Relaxed point defects in HoNiGa4 (Cmcm)

Each is one defect in a periodic cell, named by the atoms that it adds and removes. Nearby atoms may have rearranged, and its site needn't be the most stable one. Unless it was free, the lattice is the bulk crystal's, which may come from another functional.

One interstitial H atom (Ga16HHo4Ni4), relaxed in r2SCAN with the lattice free:
25
Lattice="0 0 -13.1711 -4.0374 -0.0017 -19.7566 6.0594 7.5628 39.5133" pbc="T T T"
Ga -2.015 1.058 -18.108
Ho -1.993 1.782 -14.819
Ga -2.015 1.058 -11.529
Ho -2.039 1.778 -8.233
H 0 2.641 -8.233
Ga 0.008 2.819 -6.163
Ga 0.005 2.821 -3.599
Ni 0.004 4.179 -1.648
Ga 0.005 2.821 0.304
Ni 2.026 3.382 1.642
Ga 0.008 2.819 2.868
Ga 2.037 4.751 3.625
Ni 0.008 4.181 4.938
Ga 2.037 4.751 6.251
Ni 2.026 3.382 8.234
Ga 2.023 7.552 9.884
Ga 2.013 4.751 10.213
Ga 2.013 4.751 12.834
Ga 2.023 7.552 13.163
Ho 4.045 5.763 14.811
Ga 2.027 7.55 16.461
Ga 4.044 6.492 18.109
Ga 2.027 7.55 19.757
Ho 4.045 5.763 21.407
Ga 4.046 6.5 24.695
